Relaxed structures: Pt(111) on ZrO2(001) (baddeleyite structure)

The metal film is strained to fit the substrate, and the learned potential PET-MAD placed it. DFT then relaxed the substrate's upper half and the film's two nearest planes, with the rest of the film rigid.

The substrate's slab alone (64 O and 32 Zr atoms), relaxed in r2SCAN+rVV10:
96
Lattice="10.2613 0 0 0 10.4647 0 0 0 29.486" pbc="T T F"
O 1.502 1.522 5.5
O 6.633 1.522 5.5
O 1.502 6.755 5.5
O 6.633 6.755 5.5
O 3.831 4.196 5.853
O 8.961 4.196 5.853
O 3.831 9.428 5.853
O 8.961 9.428 5.853
Zr 0.28 0.241 6.418
Zr 5.411 0.241 6.418
Zr 0.28 5.473 6.418
Zr 5.411 5.473 6.418
Zr 2.656 2.785 6.655
Zr 7.787 2.785 6.655
Zr 2.656 8.018 6.655
Zr 7.787 8.018 6.655
O 4.166 1.551 7.164
O 9.296 1.551 7.164
O 4.166 6.784 7.164
O 9.296 6.784 7.164
O 1.073 3.913 7.59
O 6.204 3.913 7.59
O 1.073 9.145 7.59
O 6.204 9.145 7.59
O 1.43 1.223 8.071
O 6.561 1.223 8.071
O 1.43 6.456 8.071
O 6.561 6.456 8.071
O 3.413 3.55 8.598
O 8.543 3.55 8.598
O 3.413 8.783 8.598
O 8.543 8.783 8.598
Zr 5.085 2.394 9.004
Zr 10.216 2.394 9.004
Zr 5.085 7.626 9.004
Zr 10.216 7.626 9.004
Zr 2.214 4.996 9.369
Zr 7.345 4.996 9.369
Zr 2.214 10.229 9.369
Zr 7.345 10.229 9.369
O 3.872 0.945 9.763
O 9.002 0.945 9.763
O 3.872 6.177 9.763
O 9.002 6.177 9.763
O 0.624 3.881 10.402
O 5.754 3.881 10.402
O 0.624 9.114 10.402
O 5.754 9.114 10.402
O 1.077 1.329 10.714
O 6.207 1.329 10.714
O 1.077 6.562 10.714
O 6.207 6.562 10.714
O 3.002 4.274 11.239
O 8.132 4.274 11.239
O 3.002 9.506 11.239
O 8.132 9.506 11.239
Zr 4.639 0.237 11.675
Zr 9.77 0.237 11.675
Zr 4.639 5.469 11.675
Zr 9.77 5.469 11.675
Zr 1.778 2.849 12.033
Zr 6.908 2.849 12.033
Zr 1.778 8.081 12.033
Zr 6.908 8.081 12.033
O 3.437 1.673 12.448
O 8.568 1.673 12.448
O 3.437 6.905 12.448
O 8.568 6.905 12.448
O 0.306 4.016 12.957
O 5.436 4.016 12.957
O 0.306 9.249 12.957
O 5.436 9.249 12.957
O 0.647 1.33 13.477
O 5.777 1.33 13.477
O 0.647 6.562 13.477
O 5.777 6.562 13.477
O 2.706 3.705 13.861
O 7.837 3.705 13.861
O 2.706 8.937 13.861
O 7.837 8.937 13.861
Zr 4.199 2.454 14.391
Zr 9.33 2.454 14.391
Zr 4.199 7.686 14.391
Zr 9.33 7.686 14.391
Zr 1.453 5.005 14.624
Zr 6.584 5.005 14.624
Zr 1.453 10.237 14.624
Zr 6.584 10.237 14.624
O 3.021 1.054 15.202
O 8.152 1.054 15.202
O 3.021 6.287 15.202
O 8.152 6.287 15.202
O 0.226 3.724 15.535
O 5.357 3.724 15.535
O 0.226 8.956 15.535
O 5.357 8.956 15.535

The strained film alone (60 Pt atoms), relaxed in r2SCAN+rVV10:
60
Lattice="10.2613 0 0 0 10.4647 0 0 0 29.486" pbc="T T F"
Pt 4.409 0.131 17.997
Pt 7.146 0.829 17.997
Pt 9.882 1.526 17.997
Pt 2.357 2.224 17.997
Pt 5.093 2.922 17.997
Pt 7.83 3.619 17.997
Pt 0.305 4.317 17.997
Pt 3.041 5.015 17.997
Pt 5.778 5.712 17.997
Pt 8.514 6.41 17.997
Pt 0.989 7.108 17.997
Pt 3.725 7.805 17.997
Pt 6.462 8.503 17.997
Pt 9.198 9.201 17.997
Pt 1.673 9.898 17.997
Pt 8.722 0.306 20.167
Pt 1.197 1.003 20.167
Pt 3.933 1.701 20.167
Pt 6.67 2.399 20.167
Pt 9.406 3.096 20.167
Pt 1.881 3.794 20.167
Pt 4.617 4.492 20.167
Pt 7.354 5.189 20.167
Pt 10.09 5.887 20.167
Pt 2.565 6.585 20.167
Pt 5.301 7.282 20.167
Pt 8.038 7.98 20.167
Pt 0.513 8.678 20.167
Pt 3.249 9.375 20.167
Pt 5.985 10.073 20.167
Pt 2.777 0.494 22.285
Pt 5.513 1.191 22.285
Pt 8.25 1.889 22.285
Pt 0.725 2.587 22.285
Pt 3.461 3.284 22.285
Pt 6.197 3.982 22.285
Pt 8.934 4.68 22.285
Pt 1.409 5.377 22.285
Pt 4.145 6.075 22.285
Pt 6.881 6.773 22.285
Pt 9.618 7.47 22.285
Pt 2.093 8.168 22.285
Pt 4.829 8.866 22.285
Pt 7.566 9.563 22.285
Pt 0.041 10.261 22.285
Pt 4.373 0.029 24.552
Pt 7.109 0.726 24.552
Pt 9.846 1.424 24.552
Pt 2.321 2.122 24.552
Pt 5.057 2.819 24.552
Pt 7.794 3.517 24.552
Pt 0.269 4.215 24.552
Pt 3.005 4.912 24.552
Pt 5.741 5.61 24.552
Pt 8.478 6.308 24.552
Pt 0.953 7.005 24.552
Pt 3.689 7.703 24.552
Pt 6.425 8.4 24.552
Pt 9.162 9.098 24.552
Pt 1.637 9.796 24.552
